Relaxed structures: amorphous Ge64Hf21Ti9Bi6 oxide

A learned potential made each cell by melting and quenching, and DFT then relaxed it at 0 K.

A cell of the glass, with its volume free (Bi2Ge22Hf7O67Ti3), relaxed in r2SCAN+rVV10:
101
Lattice="11.2205 0 0 0 11.2205 0 0 0 11.2205" pbc="T T T"
O 2.257 1.574 0.007
O 8.818 1.748 0.068
O 0.141 5.839 0.107
Ge 1.997 3.311 0.254
O 3.659 7.004 0.3
Hf 6.945 8.964 0.705
O 3.497 3.961 0.808
O 1.738 9.932 0.788
Ti 1.117 0.324 0.974
O 9.169 4.3 1.109
Ge 4.06 5.546 1.205
O 6.004 1.725 1.306
O 10.635 8.143 1.321
O 10.384 0.135 1.388
O 0.681 3.466 1.443
O 5.807 5.385 1.383
Ge 10.788 4.858 1.498
O 7.899 7.539 1.848
O 7.572 10.6 1.799
Bi 1.556 8.121 1.869
O 5.327 8.865 1.886
Ge 6.588 0.717 2.563
O 1.603 0.678 2.663
O 3.188 5.923 2.696
O 10.728 5.933 2.851
Ti 9.312 11.048 2.918
Ge 6.343 5.314 3.055
Hf 9.354 7.469 3.062
O 5.234 0.248 3.547
O 8.088 1.077 3.481
O 7.981 4.888 3.49
Ge 5.544 8.464 3.543
O 9.419 9.397 3.457
O 1.082 9.198 3.615
O 5.865 6.795 3.838
O 5.211 4.268 3.89
Ge 3.578 4.894 4.101
Ge 1.318 10.876 4.071
O 10.796 0.281 4.327
O 9.915 3.033 4.352
O 2.696 3.487 4.415
O 4.054 8.719 4.575
O 6.53 9.464 4.58
Ge 8.402 3.776 4.834
O 8.496 7.354 4.958
O 7.036 2.759 5.165
O 2.635 10.992 5.189
O 3.191 6.095 5.346
Hf 4.622 10.814 5.281
Ge 10.649 1.784 5.351
O 1.051 1.928 5.779
O 11.026 6.553 5.783
O 4.625 1.489 6.021
Ge 4.036 7.544 6.004
O 8.768 4.75 6.248
Ge 9.352 6.392 6.198
Hf 2.732 2.813 6.338
Hf 7.26 8.666 6.355
Ge 5.904 2.615 6.489
O 5.659 7.312 6.492
O 8.493 10.203 6.543
O 9.58 1.536 6.702
Hf 1.425 6.255 6.893
O 5.538 9.969 6.936
O 4.737 3.882 6.983
O 1.896 4.409 7.039
O 2.657 7.857 7.019
O 8.675 7.362 7.494
Ge 9.456 11.21 7.542
O 11.1 10.519 7.664
O 6.723 2.52 8.01
O 2.526 1.825 8.086
O 0.323 6.163 8.541
O 7.009 8.725 8.467
O 7.022 5.6 8.627
Ge 5.483 9.784 8.809
O 4.826 0.229 8.891
Hf 5.669 4.16 8.903
O 8.788 0.28 9.136
Ge 7.643 7.131 9.096
O 4.237 8.555 9.124
Ge 0.738 10.29 9.17
O 2.383 10.654 9.344
Ti 3.293 1.127 9.426
O 4.331 5.592 9.379
O 9.915 3.962 9.6
Ge 0.134 4.981 9.759
O 0.233 8.72 9.834
O 4.568 2.591 9.872
O 1.529 3.919 9.91
Ge 4.654 7.15 10.034
O 9.021 7.089 10.241
O 0.035 0.281 10.331
Bi 6.364 1.38 10.395
O 7.071 3.61 10.439
O 6.146 10.098 10.501
O 6.368 7.364 10.569
Ge 9.538 0.205 10.798
Ge 8.755 3.486 10.833
Ge 10.109 8.302 10.863
O 8.952 9.683 11.021

A cell of the glass, with its volume free (Bi2Ge21Hf7O65Ti3), relaxed in r2SCAN+rVV10:
98
Lattice="11.136 0 0 0 11.136 0 0 0 11.136" pbc="T T T"
O 0.227 7.769 0.041
Hf 6.143 4.384 0.123
O 9.851 1.469 0.205
Ge 1.205 9.262 0.222
Hf 3.565 7.093 0.274
Ge 8.099 1.785 0.36
O 3.187 0.947 0.619
Ge 3.172 2.712 0.632
Ge 4.891 0.415 0.716
Hf 9.245 10.347 0.678
O 7.493 0.175 0.77
O 8.858 8.471 0.929
O 7.71 3.262 1.066
O 9.561 5.648 1.094
O 0.187 10.364 1.118
O 2.293 5.864 1.255
Ge 10.112 7.313 1.278
O 2.505 8.699 1.317
O 4.787 10.074 1.674
O 4.837 7.286 1.779
O 6.619 5.263 1.861
O 5.553 1.47 1.996
O 3.099 3.354 2.263
Ge 8.294 5.165 2.298
Ge 3.369 9.659 2.617
O 9.495 11.123 2.576
Ge 2.506 4.953 2.706
O 0.401 2.029 2.791
O 10.94 7.696 2.771
Ti 0.407 0.204 2.873
O 2.139 10.797 3.023
O 8.306 6.689 3.229
O 9.127 3.892 3.328
Ge 4.655 7.038 3.453
Ge 5.839 0.893 3.64
O 0.999 4.743 3.595
Ti 10.928 3.431 3.719
O 6.912 10.608 3.796
O 3.645 5.671 3.853
O 3.85 8.601 3.956
Ge 8.665 10.709 4.088
O 4.393 0.239 4.434
O 6.579 2.226 4.437
Ge 10.276 7.827 4.399
O 8.958 9.044 4.525
O 11.051 10.92 4.521
O 5.992 7.237 4.577
Ge 7.794 6.505 4.954
Hf 8.179 3.06 5.199
O 7.333 4.859 5.161
O 0.63 8.283 5.181
O 8.839 0.858 5.266
O 10.468 2.811 5.365
O 9.587 6.547 5.376
Bi 5.709 9.019 5.922
Ti 3.454 0.796 5.984
O 4.019 2.487 6.074
Hf 10.823 0.879 6.184
O 1.665 0.998 6.156
O 7.451 7.582 6.444
Ge 0.582 8.607 6.897
O 10.459 9.952 7.027
O 8.213 3.197 7.121
O 2.058 9.402 7.246
O 4.428 8.081 7.332
O 4.31 10.917 7.293
Ge 4.485 3.003 7.692
O 4.635 4.705 7.838
O 0.269 7.2 7.804
O 9.536 0.909 7.851
O 5.928 2.043 7.939
O 1.328 4.183 8.114
Ge 8.052 7.134 8.094
O 7.276 10.535 8.064
O 9.076 5.709 8.214
Ge 9.094 10.202 8.246
Ge 8.514 4.056 8.578
Hf 3.449 9.585 8.603
O 3.297 2.166 8.696
Hf 4.642 6.506 8.68
O 8.946 8.486 8.693
Ge 6.469 0.743 8.931
O 6.558 6.908 8.884
O 0.676 1.402 9.037
Ge 1.72 2.814 9.093
Bi 0.631 5.828 9.328
O 9.891 3.302 9.376
Ge 10.096 1.502 9.495
O 2.635 6.531 9.515
O 7.164 4.287 9.624
O 7.78 1.633 9.741
O 9.768 10.661 9.846
O 4.302 8.334 9.929
O 1.93 9.839 9.934
O 5.288 0.085 10.117
O 4.87 5.777 10.634
O 1.848 3.335 10.801
O 4.778 2.977 11.095

A cell of the glass, with its volume free (Bi2Ge21Hf7O65Ti3), relaxed in r2SCAN+rVV10:
98
Lattice="11.1376 0 0 0 11.1376 0 0 0 11.1376" pbc="T T T"
O 8.51 1.578 0.048
Hf 2.885 3.693 0.083
O 5.219 7.898 0.128
O 7.652 4.127 0.294
O 1.779 1.971 0.363
O 1.102 4.792 0.546
O 4.992 10.943 0.489
O 1.28 8.078 0.688
O 10.693 0.115 0.927
Ge 4.889 6.417 1.042
O 7.804 7.164 1.146
O 9.648 5.662 1.158
O 7.846 9.785 1.235
O 6.115 2.102 1.363
Ge 0.583 1.605 1.524
Ge 7.986 2.568 1.469
O 10.523 2.891 1.733
Ge 10.951 4.608 1.695
O 3.718 3.566 1.926
Ge 9.034 10.848 1.884
O 5.991 5.453 1.977
Ge 7.81 5.483 1.973
O 3.413 6.686 1.955
Ge 2.401 8.082 2.007
O 2.915 9.737 2.241
Hf 4.979 10.268 2.362
O 8.61 1.242 2.534
O 5.531 8.338 2.557
Ge 4.797 2.479 2.689
O 8.125 3.861 2.675
Hf 7.436 8.448 2.808
O 4.02 0.916 2.927
O 1.099 1.031 3.049
O 0.134 5.072 3.341
O 1.327 7.751 3.334
O 9.431 9.663 3.261
O 6.71 10.508 3.436
O 8.029 6.526 3.53
Hf 2.379 11.016 4.043
O 5.832 2.636 4.089
Ti 0.543 6.534 4.321
O 4.179 9.906 4.416
O 4.099 7.066 4.746
Ge 10.366 9.369 4.837
O 0.82 10.029 4.843
O 8.286 1.307 5.043
O 3.786 4.095 4.977
O 10.331 7.595 5.019
O 6.715 8.51 5.055
Ge 4.925 8.524 5.206
Hf 7.462 10.715 5.294
O 9.072 4.305 5.358
O 2.774 1.098 5.516
Ge 5.439 3.577 5.532
O 1.72 5.881 5.492
O 6.065 5.22 5.644
Ge 3.474 5.699 5.627
Bi 7.98 6.128 5.654
Ge 8.662 2.71 5.956
O 9.143 9.869 5.953
Bi 0.608 3.338 6.189
O 6.965 2.927 6.595
O 6.194 11.098 6.755
O 10.052 2.25 6.916
O 4.469 8.812 6.884
O 4.66 2.631 7.049
Ge 3.155 1.577 7.134
O 3.645 5.465 7.33
O 0.092 4.833 7.524
O 1.796 2.439 7.736
Ge 5.001 10.255 7.723
O 3.707 0.241 8.122
Ti 6.146 2.602 8.301
O 5.356 6.818 8.733
O 8.231 2.876 8.799
O 6.194 4.283 8.996
Ti 3.743 6.006 9.041
O 10.051 0.393 9.237
O 5.648 9.722 9.233
O 2.735 7.511 9.298
Hf 0.283 4.883 9.417
O 6.35 1.228 9.464
O 2.279 4.652 9.469
O 9.086 5.526 9.473
O 7.722 7.872 9.608
O 1.073 9.779 9.649
Ge 9.446 1.954 9.734
Ge 7.808 4.386 9.716
Ge 6.01 8.091 9.711
O 11.135 6.931 9.778
O 10.647 3.146 10.009
Ge 1.318 8.075 10.094
O 4.25 2.485 10.295
Ge 10.758 10.424 10.379
Hf 9.164 7.24 10.736
Ge 5.364 1.308 10.927
O 4.223 5.356 10.885
O 9.913 9.042 10.915

A cell of the glass, with its volume free (Bi2Ge22Hf7O67Ti3), relaxed in r2SCAN+rVV10:
101
Lattice="11.0651 0 0 0 11.0651 0 0 0 11.0651" pbc="T T T"
O 7.576 4.388 0.242
Ti 8.15 6.178 0.243
Ge 5.974 3.58 0.583
O 9.779 7.541 0.6
Ge 9.265 9.275 0.618
O 10.703 10.239 0.611
Hf 0.613 3.286 0.707
Ge 3.313 0.667 0.785
O 6.959 7.608 0.847
O 10.942 5.086 1.126
O 1.582 7.537 1.126
O 4.296 8.493 1.099
O 5.968 2.064 1.498
Ge 0.121 6.743 1.491
O 2.427 1.93 1.629
O 8.484 1.197 1.929
O 8.084 9.629 1.871
Hf 6.723 0.287 1.988
O 5.258 4.508 1.967
O 4.486 11.051 1.962
O 8.255 6.122 2.245
O 11.055 2.417 2.412
O 2.232 10.138 2.424
Ge 3.911 9.394 2.555
Ti 7.108 7.84 2.701
Ge 9.88 1.294 2.937
O 10.824 6.97 3.193
O 5.932 9.494 3.234
O 2.029 4.002 3.292
O 10.574 10.775 3.275
Ge 2.516 2.298 3.376
O 5.808 6.831 3.456
Ge 5.258 3.848 3.567
Ge 9.253 6.403 3.719
Ge 1.168 10.563 3.749
O 4.213 2.422 3.892
O 3.562 8.446 3.969
O 6.56 0.655 4.099
O 8.32 7.871 4.069
O 1.84 1.034 4.371
O 6.753 3.648 4.388
O 9.333 1.808 4.557
O 4.29 5.071 4.6
Ge 2.5 4.826 4.792
O 9.216 5.168 4.906
O 1.163 9.317 4.944
O 1.653 6.308 5.016
Ge 6.242 9.934 5.004
Ge 5.379 6.73 5.14
Ge 7.874 1.163 5.213
Ti 2.351 7.978 5.292
O 6.14 8.328 5.779
O 7.802 10.516 5.81
O 2.192 3.498 5.868
Hf 7.847 4.247 6.039
O 4.821 10.446 6.011
O 6.486 5.742 6.099
O 3.954 7.238 6.065
O 7.467 2.249 6.492
Bi 4.831 1.485 6.604
O 2.278 8.502 7.218
O 10.306 8.901 7.334
O 2.968 1.374 7.548
Ge 2.189 2.939 7.548
O 8.426 6.834 7.508
Hf 4.726 8.649 7.511
O 9.443 4.264 7.582
O 0.553 2.746 8.032
Ge 0.7 8.298 8.013
O 7.012 4.434 8.132
Ge 6.82 6.208 8.085
O 0.334 6.539 8.139
O 5.226 6.852 8.107
Bi 8.727 10.174 8.071
Ge 9.772 5.902 8.179
O 5.704 0.548 8.292
O 3.23 4.156 8.256
O 6.627 9.095 8.309
O 9.013 1.674 8.752
O 10.943 11.032 8.871
Ge 10.744 1.78 9.207
Hf 8.366 3.504 9.429
O 4.356 8.958 9.507
O 1.113 8.844 9.679
O 7.035 6.751 9.826
Ge 5.714 1.008 9.947
Ge 3.394 4.734 9.916
O 9.255 5.522 9.857
O 3.133 6.449 9.956
O 8.407 9.306 10.149
O 6.738 2.413 10.157
Hf 6.285 8.708 10.24
O 10.206 3.133 10.389
O 5.018 4.368 10.395
Ge 0.772 10.604 10.368
O 4.12 1.48 10.529
O 0.853 1.377 10.607
Hf 2.847 8.163 10.777
O 2.183 3.973 10.864
O 2.47 10.415 10.975
O 6.291 10.734 10.992

A cell of the glass, with its volume free (Bi2Ge21Hf7O65Ti3), relaxed in r2SCAN+rVV10:
98
Lattice="11.0562 0 0 0 11.0562 0 0 0 11.0562" pbc="T T T"
Ti 4.668 7.377 0.04
O 7.718 9.558 0.014
O 9.403 4.365 0.131
O 6.5 1.221 0.261
Ge 7.921 7.84 0.319
O 4.451 5.375 0.692
O 6.357 7.229 0.668
Ge 9.754 2.827 0.872
O 0.993 0.342 1.112
O 3.538 7.803 1.277
O 3.174 3.225 1.405
Hf 1.662 6.972 1.425
O 5.033 10.292 1.369
Ge 1.771 2.022 1.464
O 0.039 5.861 1.745
O 8.943 7.705 1.736
Ge 6.809 1.951 1.806
O 8.508 2.271 1.948
O 0.112 2.835 1.956
Bi 10.541 10.038 2.02
O 5.838 3.258 2.339
O 0.88 8.548 2.255
Ge 9.671 6.31 2.574
Hf 4.676 4.83 2.655
O 2.672 5.648 2.762
O 6.747 0.625 3.034
O 8.682 4.911 2.959
Ge 5.356 10.532 3.051
O 2.095 1.758 3.166
O 5.684 6.4 3.21
O 6.141 9.131 3.733
O 10.973 0.124 3.875
O 4.143 0.123 4.046
Hf 0.424 2.315 4.128
O 10.032 6.95 4.132
O 8.881 9.512 4.14
Ge 5.28 7.7 4.272
O 9.411 2.55 4.451
Ge 8.604 4.13 4.547
Ge 2.305 5.25 4.48
O 3.641 8.062 4.628
O 1.127 4.013 4.687
O 4.045 4.715 4.676
Bi 8.178 0.364 4.95
O 6.924 4.016 4.945
Ge 9.655 8.287 5.116
O 1.468 6.583 5.161
Ge 0.511 10.688 5.527
O 0.205 8.881 5.574
Hf 3.335 0.815 5.693
O 1.269 1.307 5.685
O 9.444 5.071 5.783
O 6.125 1.527 5.858
O 5.967 7.341 5.887
O 2.165 10.155 6.038
O 3.639 2.668 6.148
Hf 5.363 3.542 6.075
Hf 2.3 8.086 6.113
O 10.033 0.057 6.412
O 8.747 7.904 6.575
O 6.973 10.117 6.632
Ge 7.086 8.367 6.874
O 10.386 2.821 7.066
O 3.124 6.369 7.158
O 4.377 0.178 7.295
Ge 10.075 4.516 7.303
Ti 6.388 0.846 7.547
O 4.072 8.622 7.498
O 5.419 5.124 7.592
Ge 9.944 1.277 7.737
Ge 4.788 6.913 7.806
O 8.207 1.135 7.95
O 5.99 2.724 7.978
O 0.372 5.328 8.027
O 1.307 8.129 8.069
O 6.417 7.619 8.323
O 8.669 4.596 8.36
O 0.326 0.844 8.601
Ge 4.252 10.002 8.654
Hf 1.882 6.264 8.872
Ge 5.603 4.055 9.039
O 5.746 11.031 9.169
O 4.016 6.595 9.447
O 2.631 10.311 9.368
Ge 1.328 9.146 9.538
O 4.027 3.578 9.602
Ge 8.394 5.115 9.979
O 8.674 6.839 10.133
O 4.885 9.064 10.155
O 6.723 4.581 10.255
O 0.033 10.02 10.3
Ge 0.459 0.801 10.389
O 1.469 7.644 10.476
O 9.92 1.561 10.73
O 1.649 2.146 10.703
O 1.912 5.243 10.683
Ge 3.278 4.228 11.037
Ti 6.126 10.482 10.961

A cell of the glass, with its volume free (Bi2Ge21Hf7O65Ti3), relaxed in r2SCAN+rVV10:
98
Lattice="11.1083 0 0 0 11.1083 0 0 0 11.1083" pbc="T T T"
Hf 1.933 9.094 0.15
O 7.358 2.412 0.308
O 7.062 6.723 0.339
Ti 5.931 1.37 0.504
O 5.27 9.101 0.557
O 0.176 8.845 0.761
O 2.511 11.06 0.779
Ge 8.35 5.563 0.894
O 9.727 6.606 1.065
O 0.143 4.141 1.364
O 8.543 9.252 1.378
O 4.689 5.425 1.467
Hf 5.232 7.319 1.507
Ge 9.952 8.223 1.659
O 2.963 8.286 1.719
O 6.696 0.282 1.999
O 5.25 2.49 2.043
O 7.825 4.654 2.251
Ge 2.068 0.582 2.379
O 1.973 2.304 2.404
Ge 4.65 4.063 2.537
Ge 7.927 10.3 2.638
O 0.492 11.061 2.793
Ge 0.665 3.441 2.898
O 6.674 7.035 2.992
O 8.952 0.473 3.273
O 10.29 8.204 3.342
Ge 3.108 9.071 3.32
O 3.275 10.826 3.348
Bi 7.189 2.059 3.393
O 4.72 8.331 3.429
O 10.362 2.5 3.55
O 3.188 4.242 3.46
O 5.654 4.231 4.033
Ge 10.633 0.768 4.096
O 0.775 4.665 4.108
O 7.489 9.426 4.088
Hf 7.496 5.33 4.164
Ge 6.296 8.216 4.396
O 1.85 8.603 4.417
O 6.008 0.697 4.481
O 9.333 5.748 4.565
Ge 0.106 8.88 4.655
O 10.506 10.414 5.123
O 0.833 1.432 5.253
O 3.761 2.039 5.444
O 7.811 3.72 5.431
Hf 3.768 4.218 5.36
O 6.819 6.771 5.531
Bi 10.385 4.321 5.625
Ge 5.002 0.806 5.862
O 4.095 6.107 5.872
O 10.785 7.951 6.033
O 5.49 8.713 5.962
O 8.682 1.383 6.122
O 3.844 10.631 6.253
Ti 2.117 1.908 6.402
O 2.129 3.698 6.445
Ge 5.307 7.083 6.619
O 5.366 3.832 6.719
Hf 7.339 2.678 7.097
O 5.961 1.206 7.226
O 8.522 9.654 7.223
Ge 9.016 0.202 7.366
O 10.059 5.877 7.402
O 1.816 9.417 7.368
Hf 9.493 7.909 7.467
Ge 3.515 9.638 7.638
O 10.724 0.293 7.857
O 4.032 7.861 7.866
O 2.488 1.232 8.056
O 6.043 6.15 8.089
O 8.861 3.649 8.257
Ge 5.249 4.458 8.341
Ge 0.527 10.025 8.395
O 8.216 1.239 8.653
O 3.637 5.059 8.802
O 10.655 8.657 8.829
Ge 9.515 5.169 8.947
O 6.453 3.465 9.041
O 8.424 6.734 9.036
O 6.597 8.681 9.127
Ge 3.586 6.764 9.284
O 4.065 10.176 9.273
O 11.107 4.85 9.693
Ge 6.744 7.018 9.669
O 1.395 10.512 9.832
Ti 8.413 2.585 9.941
Hf 2.683 1.12 10.036
O 2.278 7.558 10.027
Ge 5.66 9.789 10.119
O 6.543 0.1 10.403
O 4.981 6.86 10.351
O 1.692 2.692 10.531
O 8.612 4.605 10.547
O 4.439 1.706 10.637
O 10.057 2.309 10.583
Ge 0.213 3.528 10.836
